Crystal record: AgZnInTe2Se (P1)

AgZnInTe2Se was modelled from AgZnInTe3 (Cm; itself a constructed crystal) by replacing 33.3% of the Te by Se in an ordered pattern.

How was it computed?
Our DFT code relaxed the cell in r2SCAN, with our DFT code's soft PAW datasets, plane waves to 500 eV, Gaussian smearing of 0.02 eV. That geometry also served for the hybrid HSE06 (VASP). A copy was also relaxed with PBEsol (our DFT code).

Computing times, on virtual CPUs of a shared AMD EPYC server
Method | k-points | One run
r2SCAN (our DFT code) | 4×4×3 | 4 min on 1 CPU
PBEsol (our DFT code) | 4×4×3 | 2.1 min on 1 CPU
HLE17 (VASP) | 4×4×3 | not given
r2SCAN+D4+SOC (our DFT code) | 4×4×3 | 7 min on 4 CPUs
HSE06 (VASP) | 2×2×2 | not given
HISS (our DFT code) | 2×2×2 | 3.1 min on 1 CPU
One run is the wall time to compute the 12-atom cell from scratch, at fixed geometry with those k-points, plus any analysis of its bands, orbitals and charges, which differs between methods. Semilocal runs correct the energies, forces and stresses of HISS (our DFT code) for a coarse k-mesh, and a single run's time leaves them out.

Spin-orbit coupling is left out of the properties listed below, though the crystal holds Te.

Where are the atoms?
Triclinic, P1 (No. 1), with a = 7.588 Å, b = 7.607 Å, c = 7.658 Å, α = 100.3°, β = 99.8°, γ = 119.5°
Zn (0.321, 0.659, 0.011), (0.844, 0.145, 0.504)
Ag (0.996, 0.976, 0.985), (0.517, 0.518, 0.511)
In (0.672, 0.331, 0.014), (0.152, 0.822, 0.498)
Te (0.559, 0.204, 0.620), (0.366, 0.376, 0.127), (0.702, 0.017, 0.135), (0.200, 0.528, 0.641)
Se (0.048, 0.697, 0.127), (0.883, 0.884, 0.617)

What does the calculation predict?
Property | r2SCAN | HSE06 | PBEsol
Band gap (eV) | 0.49 | 0.98 | 0.04
Formation energy (eV/atom) | −0.482 | n/a | −0.323
Volume per atom (Å³) | 30.09 | n/a | 29.24
Bulk modulus (GPa) | n/a | n/a | 49

In r2SCAN the gap is direct in this ordered cell; the valence edge is mainly Te p and Se p. The hybrid HISS in our DFT code disagrees on the band gap, giving 1.37 eV.

What is known of its stability?
At 0 K, r2SCAN finds no imaginary vibration at the zone centre. Its r2SCAN energy of mixing from AgZnInTe3 and AgZnInSe3 in the Cm structure is +6 meV/atom.